Relaxed structures: R-3m PdCoO2(01-15) on Pnma Ru2Si(100)

3 cells of PdCoO2(01-15) on 2 of Ru2Si(100), with [3-411] along [010]; the film is strained by +1.5% and −4.0% in the plane and +1.4% along its normal. The learned potential PET-MAD placed the film on the substrate, for up to three pairs of terminations. DFT then relaxed up to 6 Å on each side of the interface, with the rest of the substrate held and the rest of the film rigid, and the same atoms of each slab alone.

The interface (18 Co, 36 O, 18 Pd, 40 Ru and 20 Si atoms), relaxed in r2SCAN+rVV10:
132
Lattice="-8.007 0 0 -4.0035 -7.3835 0 0 0 38.4" pbc="T T F"
Ru -7.006 -0.453 6.979
Ru -3.003 -0.453 6.979
Si -7.003 -2.809 7.326
Si -2.999 -2.809 7.326
Si -9.008 -6.691 7.711
Si -5.004 -6.691 7.711
Ru -9.008 -4.161 7.962
Ru -5.004 -4.161 7.962
Ru -5.003 -1.631 8.527
Ru -0.999 -1.631 8.527
Ru -11.009 -5.636 8.699
Ru -7.005 -5.636 8.699
Si -7.003 -0.589 9.519
Si -3 -0.589 9.519
Ru -7.006 -3.132 9.661
Ru -3.003 -3.132 9.661
Ru -9.007 -6.906 10.342
Ru -5.003 -6.906 10.342
Si -9.008 -4.418 10.32
Si -5.005 -4.418 10.32
Ru -9.009 -2.103 11.171
Ru -5.005 -2.103 11.171
Ru -7.007 -5.283 11.341
Ru -3.003 -5.283 11.341
Ru -7.006 -0.484 12.101
Ru -3.003 -0.484 12.101
Si -7.006 -2.97 12.278
Si -3.003 -2.97 12.278
Si -9.008 -6.662 12.8
Si -5.004 -6.662 12.8
Ru -9.008 -4.176 12.977
Ru -5.004 -4.176 12.977
Ru -5.004 -1.569 13.78
Ru -1.001 -1.569 13.78
Ru -11.017 -5.829 13.944
Ru -7.013 -5.82 13.927
Ru -7.012 -3.202 14.712
Ru -2.994 -3.215 14.748
Si -6.978 -0.687 14.864
Si -3.041 -0.726 14.903
Si -9.018 -4.445 15.404
Si -4.986 -4.395 15.383
Ru -5.039 -6.937 15.636
Ru -8.978 -6.85 15.753
Ru -8.978 -2.17 16.394
Ru -3.112 -5.335 16.538
Ru -6.912 -5.245 16.491
Ru -5.028 -2.177 16.485
Ru -6.995 -0.541 17.288
Si -2.968 -2.982 17.37
Ru -3.015 -0.521 17.381
Si -7.056 -3.04 17.577
Ru -9.074 -4.479 17.992
Si -4.981 -7.063 18.146
Ru -5.023 -4.32 18.246
Si -9.064 -7.036 18.306
Ru -6.919 -5.711 18.924
Ru -11.124 -5.91 19.108
Ru -8.582 -1.927 19.074
Ru -5.577 -1.947 19.215
Pd -2.858 -3.259 19.69
Pd -3.483 -0.584 20.143
Pd -8.943 -5.457 20.401
O -5.206 -3.2 20.941
O -3.827 -5.709 20.961
Co -5.568 -5.066 21.028
O -6.44 -0.866 20.959
Co -0.183 -0.165 21.026
O -8.685 -1.974 21.147
O -5.961 -6.917 21.236
Co -6.947 -2.626 21.17
O -7.33 -4.467 21.288
Pd -9.194 -7.347 22.217
Pd -10.593 -4.805 22.241
Pd -3.868 -2.374 22.169
O -5.656 -5.155 23
O -7.021 -2.714 23.047
O -0.314 -0.247 22.984
Co -6.062 -6.992 23.129
Co -8.764 -2.075 23.147
Co -7.41 -4.546 23.164
O -7.83 -6.388 23.312
O -9.185 -3.914 23.316
O -2.504 -1.45 23.292
Pd -11.012 -6.736 24.187
Pd -4.355 -4.264 24.205
Pd -5.676 -1.813 24.203
O -6.155 -7.073 25.035
O -8.832 -2.147 25.031
O -7.5 -4.615 25.054
Co -7.914 -6.451 25.194
Co -9.255 -3.987 25.196
Co -2.581 -1.523 25.187
O -9.674 -5.826 25.344
O -3.004 -3.36 25.347
O -4.334 -0.904 25.345
Pd -4.824 -6.175 26.214
Pd -6.158 -3.714 26.214
Pd -7.493 -1.253 26.214
O -7.995 -6.519 27.078
O -9.33 -4.057 27.078
O -2.657 -1.596 27.078
Co -9.753 -5.895 27.237
Co -3.081 -3.434 27.237
Co -4.415 -0.973 27.237
O -3.493 -5.268 27.379
O -4.827 -2.807 27.379
O -6.162 -0.346 27.379
Pd -6.659 -5.617 28.231
Pd -7.994 -3.156 28.231
Pd -1.321 -0.695 28.231
O -9.824 -5.967 29.133
O -3.151 -3.506 29.133
O -4.486 -1.045 29.133
Co -3.574 -5.345 29.29
Co -4.909 -2.883 29.29
Co -6.243 -0.422 29.29
O -3.986 -7.176 29.393
O -5.32 -4.715 29.393
O -6.655 -2.253 29.393
Pd -8.445 -5.027 30.24
Pd -1.772 -2.565 30.24
Pd -3.107 -0.104 30.24
Co -4.146 -7.29 31.212
O -3.722 -5.463 31.153
Co -5.481 -4.829 31.212
O -5.056 -3.002 31.153
Co -6.815 -2.368 31.212
O -6.391 -0.54 31.153
O -5.838 -6.625 31.447
O -7.173 -4.164 31.447
O -8.507 -1.703 31.447

The slab of Pnma Ru2Si(100) alone (40 Ru and 20 Si atoms), relaxed in r2SCAN+rVV10:
60
Lattice="-8.007 0 0 -4.0035 -7.3835 0 0 0 25.6" pbc="T T F"
Ru -7.006 -0.453 6.763
Ru -3.003 -0.453 6.763
Si -7.003 -2.809 7.11
Si -2.999 -2.809 7.11
Si -9.008 -6.691 7.495
Si -5.004 -6.691 7.495
Ru -9.008 -4.161 7.747
Ru -5.004 -4.161 7.747
Ru -5.003 -1.631 8.311
Ru -0.999 -1.631 8.311
Ru -11.009 -5.636 8.483
Ru -7.005 -5.636 8.483
Si -7.003 -0.589 9.304
Si -3 -0.589 9.304
Ru -7.006 -3.132 9.446
Ru -3.003 -3.132 9.446
Ru -9.007 -6.906 10.127
Ru -5.003 -6.906 10.127
Si -9.008 -4.418 10.104
Si -5.005 -4.418 10.104
Ru -9.009 -2.103 10.956
Ru -5.005 -2.103 10.956
Ru -7.007 -5.283 11.125
Ru -3.003 -5.283 11.125
Ru -7.006 -0.484 11.886
Ru -3.003 -0.484 11.886
Si -7.006 -2.97 12.063
Si -3.003 -2.97 12.063
Si -9.008 -6.662 12.585
Si -5.004 -6.662 12.585
Ru -9.008 -4.176 12.761
Ru -5.004 -4.176 12.761
Ru -5.004 -1.569 13.565
Ru -1.001 -1.569 13.565
Ru -11.015 -5.8 13.711
Ru -7.012 -5.816 13.715
Ru -7 -3.178 14.494
Ru -3 -3.229 14.505
Si -7.007 -0.665 14.495
Si -2.997 -0.794 14.783
Si -9.041 -4.377 15.241
Si -4.953 -4.383 15.252
Ru -8.956 -6.86 15.39
Ru -5.052 -6.849 15.401
Ru -5.028 -2.164 16.249
Ru -9.031 -2.145 16.237
Ru -6.999 -5.127 16.322
Ru -2.982 -5.406 16.353
Ru -7.018 -0.601 16.859
Ru -3.012 -0.477 17.198
Si -8.959 -6.69 17.875
Si -5.093 -6.688 17.881
Ru -9.271 -4.213 17.871
Ru -4.732 -4.228 17.927
Si -6.992 -3.1 17.944
Si -3.007 -2.552 18.255
Ru -8.645 -1.53 18.688
Ru -5.368 -1.528 18.691
Ru -11.036 -6.354 18.811
Ru -7.035 -5.41 18.763

The strained slab of R-3m PdCoO2(01-15) alone (18 Co, 36 O and 18 Pd atoms), relaxed in r2SCAN+rVV10:
72
Lattice="-8.007 0 0 -4.0035 -7.3835 0 0 0 25.6" pbc="T T F"
Pd -8.857 -5.389 7.207
Pd -2.185 -2.927 7.207
Pd -3.519 -0.466 7.207
O -3.882 -5.742 7.911
O -5.217 -3.281 7.911
O -6.551 -0.82 7.911
Co -5.577 -5.08 8.115
Co -6.911 -2.619 8.115
Co -0.239 -0.158 8.115
O -6.028 -6.928 8.191
O -7.363 -4.467 8.191
O -8.697 -2.006 8.191
Pd -9.286 -7.332 9.139
Pd -10.62 -4.871 9.139
Pd -3.948 -2.41 9.139
O -5.736 -5.192 9.959
O -7.07 -2.731 9.959
O -0.398 -0.27 9.959
Co -6.154 -7.029 10.097
Co -7.488 -4.567 10.097
Co -8.823 -2.106 10.097
O -7.912 -6.406 10.255
O -9.246 -3.945 10.255
O -2.574 -1.483 10.255
Pd -11.076 -6.755 11.13
Pd -4.404 -4.294 11.13
Pd -5.738 -1.833 11.13
O -6.229 -7.1 11.988
O -7.563 -4.639 11.988
O -8.898 -2.178 11.989
Co -7.984 -6.475 12.14
Co -9.319 -4.014 12.14
Co -2.647 -1.553 12.14
O -9.741 -5.853 12.289
O -3.069 -3.391 12.289
O -4.403 -0.93 12.289
Pd -4.891 -6.203 13.161
Pd -6.225 -3.742 13.161
Pd -7.56 -1.281 13.161
O -8.062 -6.547 14.024
O -9.397 -4.085 14.024
O -2.724 -1.624 14.024
Co -9.82 -5.923 14.183
Co -3.148 -3.462 14.183
Co -4.482 -1.001 14.183
O -3.56 -5.296 14.326
O -4.894 -2.835 14.326
O -6.229 -0.374 14.326
Pd -6.726 -5.645 15.178
Pd -8.061 -3.184 15.178
Pd -1.389 -0.723 15.178
O -9.891 -5.995 16.079
O -3.218 -3.534 16.079
O -4.553 -1.073 16.079
Co -3.641 -5.372 16.237
Co -4.976 -2.911 16.237
Co -6.31 -0.45 16.237
O -4.053 -7.204 16.34
O -5.388 -4.743 16.34
O -6.722 -2.281 16.34
Pd -8.512 -5.054 17.186
Pd -1.84 -2.593 17.186
Pd -3.174 -0.132 17.186
O -3.789 -5.491 18.1
O -5.123 -3.03 18.1
O -6.458 -0.568 18.1
Co -4.213 -7.318 18.158
Co -5.548 -4.857 18.158
Co -6.882 -2.396 18.158
O -5.906 -6.653 18.393
O -7.24 -4.192 18.393
O -8.575 -1.731 18.393

The interface (18 Co, 36 O, 18 Pd, 40 Ru and 20 Si atoms), relaxed in r2SCAN+rVV10:
132
Lattice="-8.007 0 0 -4.0035 -7.3835 0 0 0 38.4" pbc="T T F"
Ru -7.01 -5.078 6.885
Ru -3.006 -5.078 6.885
Ru -7.007 -0.248 7.348
Ru -3.004 -0.248 7.348
Si -7.006 -2.641 7.634
Si -3.002 -2.641 7.634
Si -9.008 -6.66 8.099
Si -5.005 -6.66 8.099
Ru -9.009 -4.152 8.082
Ru -5.006 -4.152 8.082
Ru -5.004 -1.62 8.896
Ru -1.001 -1.62 8.896
Ru -11.008 -5.753 9.276
Ru -7.005 -5.753 9.276
Ru -7.007 -3.161 10.011
Ru -3.004 -3.161 10.011
Si -7.005 -0.705 10.074
Si -3.002 -0.705 10.074
Si -9.008 -4.455 10.575
Si -5.004 -4.455 10.575
Ru -9.007 -6.92 10.791
Ru -5.003 -6.92 10.791
Ru -9.008 -2.139 11.564
Ru -5.005 -2.139 11.564
Ru -7.006 -5.242 11.806
Ru -3.003 -5.242 11.806
Ru -7.006 -0.484 12.541
Ru -3.003 -0.484 12.541
Si -7.006 -2.97 12.718
Si -3.003 -2.97 12.718
Si -9.008 -6.662 13.239
Si -5.004 -6.662 13.239
Ru -9.008 -4.176 13.416
Ru -5.004 -4.176 13.416
Ru -5.015 -1.572 14.189
Ru -0.961 -1.591 14.187
Ru -11.004 -5.821 14.42
Ru -7.012 -5.818 14.378
Ru -6.995 -3.251 15.164
Ru -2.987 -3.192 15.193
Si -2.997 -0.728 15.259
Si -6.997 -0.781 15.449
Ru -4.999 -6.859 15.947
Si -9.018 -4.383 15.907
Si -4.957 -4.388 15.88
Ru -9.012 -6.852 16.002
Ru -8.951 -2.121 16.84
Ru -5.072 -2.102 16.793
Ru -6.975 -5.254 16.962
Ru -2.981 -5.278 17.076
Ru -3.067 -0.621 17.663
Ru -6.952 -0.466 17.893
Si -2.899 -2.982 17.979
Si -7.013 -2.866 18.142
Si -5.063 -6.926 18.252
Si -8.988 -6.721 18.418
Ru -5.01 -4.245 18.439
Ru -8.849 -4.247 18.674
Ru -4.965 -1.881 19.401
Pd -6.891 -6.067 19.494
Ru -1.039 -1.59 19.465
Pd -4.114 -6.085 20.124
Pd -2.965 -3.477 20.276
O -5.925 -3.005 21.056
O -4.604 -0.657 21.082
Co -7.7 -3.657 21.234
Co -8.975 -6.146 21.287
O -7.276 -5.452 21.33
O -8.148 -1.832 21.321
Co -6.347 -1.222 21.317
O -10.729 -6.783 21.459
O -9.437 -4.329 21.457
Pd -4.64 -3.953 22.281
Pd -3.27 -1.51 22.28
Pd -5.936 -6.392 22.392
O -9.099 -6.093 23.184
O -7.758 -3.593 23.161
O -6.456 -1.161 23.198
Co -10.844 -6.707 23.326
Co -9.51 -4.247 23.322
Co -8.204 -1.779 23.299
O -4.592 -7.332 23.472
O -3.272 -4.867 23.458
O -1.94 -2.416 23.46
Pd -7.766 -6.994 24.342
Pd -5.102 -2.062 24.338
Pd -6.441 -4.497 24.354
O -10.936 -6.63 25.218
O -9.601 -4.173 25.214
O -8.263 -1.716 25.192
Co -4.681 -7.26 25.357
Co -3.351 -4.796 25.353
Co -2.014 -2.34 25.352
O -5.106 -5.422 25.507
O -3.768 -2.96 25.503
O -2.431 -0.505 25.504
Pd -8.262 -5.071 26.378
Pd -6.927 -2.61 26.378
Pd -5.593 -0.149 26.378
O -4.761 -7.189 27.241
O -3.426 -4.728 27.241
O -2.092 -2.267 27.241
Co -5.184 -5.352 27.4
Co -3.85 -2.89 27.4
Co -2.515 -0.429 27.4
O -6.931 -5.979 27.543
O -5.596 -3.518 27.543
O -4.262 -1.056 27.543
Pd -10.098 -5.629 28.395
Pd -8.763 -3.168 28.395
Pd -7.428 -0.707 28.395
O -5.255 -5.28 29.296
O -3.92 -2.819 29.296
O -2.586 -0.357 29.296
Co -7.012 -5.902 29.453
Co -5.678 -3.441 29.453
Co -4.343 -0.98 29.453
O -8.758 -6.532 29.557
O -7.424 -4.071 29.557
O -6.09 -1.61 29.557
Pd -3.876 -6.22 30.403
Pd -2.542 -3.759 30.403
Pd -1.207 -1.298 30.403
O -7.16 -5.784 31.316
O -5.825 -3.323 31.316
O -4.491 -0.862 31.316
Co -8.919 -6.418 31.375
Co -7.584 -3.957 31.375
Co -6.25 -1.496 31.375
O -10.611 -7.082 31.61
O -9.277 -4.621 31.61
O -7.942 -2.16 31.61

The slab of Pnma Ru2Si(100) alone (40 Ru and 20 Si atoms), relaxed in r2SCAN+rVV10:
60
Lattice="-8.007 0 0 -4.0035 -7.3835 0 0 0 25.6" pbc="T T F"
Ru -7.01 -5.078 6.706
Ru -3.006 -5.078 6.706
Ru -7.007 -0.248 7.17
Ru -3.004 -0.248 7.17
Si -7.006 -2.641 7.456
Si -3.002 -2.641 7.456
Si -9.008 -6.66 7.921
Si -5.005 -6.66 7.921
Ru -9.009 -4.152 7.904
Ru -5.006 -4.152 7.904
Ru -5.004 -1.62 8.717
Ru -1.001 -1.62 8.717
Ru -11.008 -5.753 9.098
Ru -7.005 -5.753 9.098
Ru -7.007 -3.161 9.832
Ru -3.004 -3.161 9.832
Si -7.005 -0.705 9.896
Si -3.002 -0.705 9.896
Si -9.008 -4.455 10.396
Si -5.004 -4.455 10.396
Ru -9.007 -6.92 10.612
Ru -5.003 -6.92 10.612
Ru -9.008 -2.139 11.385
Ru -5.005 -2.139 11.385
Ru -7.006 -5.242 11.628
Ru -3.003 -5.242 11.628
Ru -7.006 -0.484 12.363
Ru -3.003 -0.484 12.363
Si -7.006 -2.97 12.539
Si -3.003 -2.97 12.539
Si -9.008 -6.662 13.061
Si -5.004 -6.662 13.061
Ru -9.008 -4.176 13.238
Ru -5.004 -4.176 13.238
Ru -4.998 -1.572 13.991
Ru -0.995 -1.572 13.991
Ru -11.013 -5.821 14.245
Ru -7.01 -5.821 14.245
Ru -6.996 -3.226 15.028
Ru -2.993 -3.226 15.028
Si -7.007 -0.766 15.203
Si -3.004 -0.766 15.203
Si -8.999 -4.411 15.719
Si -4.995 -4.411 15.719
Ru -9.011 -6.853 15.774
Ru -5.007 -6.853 15.774
Ru -9 -2.087 16.554
Ru -4.996 -2.087 16.554
Ru -7 -5.328 16.892
Ru -2.997 -5.327 16.892
Si -7.005 -2.993 17.741
Si -3.002 -2.993 17.742
Ru -6.994 -0.477 17.724
Ru -2.99 -0.477 17.725
Si -8.995 -6.404 18.149
Si -4.992 -6.404 18.149
Ru -9.006 -4.026 18.43
Ru -5.003 -4.026 18.43
Ru -5.008 -1.456 18.921
Ru -1.005 -1.456 18.921

The interface (18 Co, 36 O, 18 Pd, 40 Ru and 20 Si atoms), relaxed in r2SCAN+rVV10:
132
Lattice="-8.007 0 0 -4.0035 -7.3835 0 0 0 38.4" pbc="T T F"
Si -9.009 -4.33 6.944
Si -5.005 -4.33 6.944
Ru -9.009 -6.883 7.057
Ru -5.006 -6.883 7.057
Ru -9.009 -2.026 7.598
Ru -5.006 -2.026 7.598
Ru -7.006 -5.286 7.789
Ru -3.003 -5.286 7.789
Ru -7.004 -0.461 8.4
Ru -3.001 -0.461 8.4
Si -7.006 -2.936 8.752
Si -3.002 -2.936 8.752
Si -9.007 -6.653 9.356
Si -5.004 -6.653 9.356
Ru -9.009 -4.156 9.433
Ru -5.006 -4.156 9.433
Ru -5.004 -1.559 10.192
Ru -1.001 -1.559 10.192
Ru -11.01 -5.821 10.357
Ru -7.006 -5.821 10.357
Ru -7.007 -3.191 11.163
Ru -3.003 -3.191 11.163
Si -7.006 -0.73 11.362
Si -3.002 -0.73 11.362
Si -9.008 -4.414 11.855
Si -5.004 -4.414 11.855
Ru -9.008 -6.9 12.032
Ru -5.004 -6.9 12.032
Ru -9.008 -2.123 12.835
Ru -5.004 -2.123 12.835
Ru -7.006 -5.261 12.984
Ru -3.003 -5.261 12.984
Ru -6.991 -0.497 13.815
Ru -3.016 -0.499 13.78
Si -7.032 -2.988 13.904
Si -2.974 -2.974 13.971
Si -4.997 -6.687 14.429
Si -9 -6.677 14.502
Ru -5.002 -4.166 14.592
Ru -9.011 -4.243 14.684
Ru -4.965 -1.573 15.521
Ru -1.032 -1.544 15.489
Ru -6.897 -5.852 15.612
Ru -11.097 -5.795 15.638
Ru -7.005 -3.212 16.311
Ru -2.992 -3.183 16.413
Si -7.017 -0.716 16.43
Si -3.013 -0.775 16.773
Si -4.94 -4.554 16.962
Si -9.053 -4.387 17.106
Ru -9.006 -6.762 17.217
Ru -5.046 -6.966 17.539
Ru -6.924 -5.133 18.095
Ru -8.821 -2.131 18.082
Ru -5.055 -2.54 18.276
Ru -3.058 -5.114 18.37
Ru -6.808 -0.399 18.763
Ru -3.631 -0.306 19.137
Si -2.85 -2.741 19.17
Si -6.986 -2.666 19.66
Pd -8.739 -4.262 19.762
Pd -1.184 -0.508 20.148
Pd -6.481 -5.667 20.446
O -2.906 -3.215 20.869
O -9.579 -5.788 21.038
O -4.258 -0.843 20.98
Co -3.305 -5.146 21.051
Co -4.691 -2.67 21.073
Co -5.976 -0.202 21.104
O -6.503 -2.124 21.243
O -11.728 -6.96 21.325
O -5.037 -4.493 21.308
Pd -1.562 -2.401 22.174
Pd -8.303 -4.95 22.325
Pd -2.953 -0.051 22.295
O -4.728 -2.758 23.038
O -3.382 -5.217 23.061
O -6.06 -0.328 23.077
Co -11.802 -7.057 23.205
Co -5.125 -4.597 23.19
Co -6.494 -2.16 23.204
O -5.564 -6.454 23.363
O -6.9 -3.998 23.369
O -8.24 -1.526 23.36
Pd -10.079 -4.336 24.245
Pd -3.4 -1.897 24.247
Pd -8.75 -6.824 24.273
O -3.883 -7.15 25.101
O -5.213 -4.688 25.095
O -6.548 -2.224 25.085
Co -5.636 -6.524 25.247
Co -6.968 -4.064 25.248
Co -8.309 -1.603 25.248
O -7.394 -5.902 25.402
O -8.726 -3.439 25.398
O -2.057 -0.984 25.4
Pd -10.549 -6.256 26.268
Pd -3.877 -3.795 26.268
Pd -5.211 -1.334 26.268
O -5.714 -6.599 27.132
O -7.048 -4.138 27.132
O -8.383 -1.677 27.132
Co -7.472 -5.976 27.291
Co -8.807 -3.515 27.291
Co -2.134 -1.054 27.291
O -9.219 -5.349 27.433
O -2.546 -2.888 27.433
O -3.88 -0.426 27.433
Pd -4.378 -5.698 28.285
Pd -5.713 -3.237 28.285
Pd -7.047 -0.776 28.285
O -7.542 -6.048 29.187
O -8.877 -3.587 29.187
O -2.204 -1.125 29.187
Co -9.3 -5.425 29.344
Co -2.627 -2.964 29.344
Co -3.962 -0.503 29.344
O -9.712 -7.257 29.448
O -3.039 -4.795 29.448
O -4.374 -2.334 29.448
Pd -6.164 -5.107 30.294
Pd -7.498 -2.646 30.294
Pd -0.826 -0.185 30.294
O -9.447 -5.543 31.207
O -2.775 -3.082 31.207
O -4.109 -0.621 31.207
Co -9.872 -7.371 31.266
Co -3.199 -4.91 31.266
Co -4.534 -2.449 31.266
O -11.564 -6.706 31.501
O -4.892 -4.245 31.501
O -6.226 -1.784 31.501

The slab of Pnma Ru2Si(100) alone (40 Ru and 20 Si atoms), relaxed in r2SCAN+rVV10:
60
Lattice="-8.007 0 0 -4.0035 -7.3835 0 0 0 25.6" pbc="T T F"
Si -9.009 -4.33 6.844
Si -5.005 -4.33 6.844
Ru -9.009 -6.883 6.957
Ru -5.006 -6.883 6.957
Ru -9.009 -2.026 7.498
Ru -5.006 -2.026 7.498
Ru -7.006 -5.286 7.689
Ru -3.003 -5.286 7.689
Ru -7.004 -0.461 8.3
Ru -3.001 -0.461 8.3
Si -7.006 -2.936 8.652
Si -3.002 -2.936 8.652
Si -9.007 -6.653 9.256
Si -5.004 -6.653 9.256
Ru -9.009 -4.156 9.333
Ru -5.006 -4.156 9.333
Ru -5.004 -1.559 10.092
Ru -1.001 -1.559 10.092
Ru -11.01 -5.821 10.257
Ru -7.006 -5.821 10.257
Ru -7.007 -3.191 11.063
Ru -3.003 -3.191 11.063
Si -7.006 -0.73 11.261
Si -3.002 -0.73 11.261
Si -9.008 -4.414 11.755
Si -5.004 -4.414 11.755
Ru -9.008 -6.9 11.932
Ru -5.004 -6.9 11.932
Ru -9.008 -2.123 12.735
Ru -5.004 -2.123 12.735
Ru -7.006 -5.261 12.884
Ru -3.003 -5.261 12.884
Ru -7.01 -0.482 13.708
Ru -3.006 -0.482 13.708
Si -7.006 -2.98 13.849
Si -3.003 -2.98 13.849
Si -9.016 -6.639 14.349
Si -5.013 -6.639 14.349
Ru -9.009 -4.207 14.568
Ru -5.005 -4.208 14.568
Ru -4.999 -1.541 15.388
Ru -0.995 -1.541 15.388
Ru -11.018 -5.806 15.552
Ru -7.015 -5.806 15.552
Ru -7.009 -3.227 16.317
Ru -3.005 -3.227 16.317
Si -7 -0.718 16.392
Si -2.997 -0.718 16.392
Si -9.006 -4.463 16.967
Si -5.002 -4.463 16.967
Ru -9.001 -6.875 17.387
Ru -4.997 -6.875 17.387
Ru -9.02 -2.103 17.952
Ru -5.017 -2.103 17.952
Ru -7.009 -5.396 18.167
Ru -3.006 -5.395 18.167
Ru -7.015 -0.457 18.718
Ru -3.011 -0.457 18.718
Si -7.019 -3.042 18.8
Si -3.016 -3.042 18.8
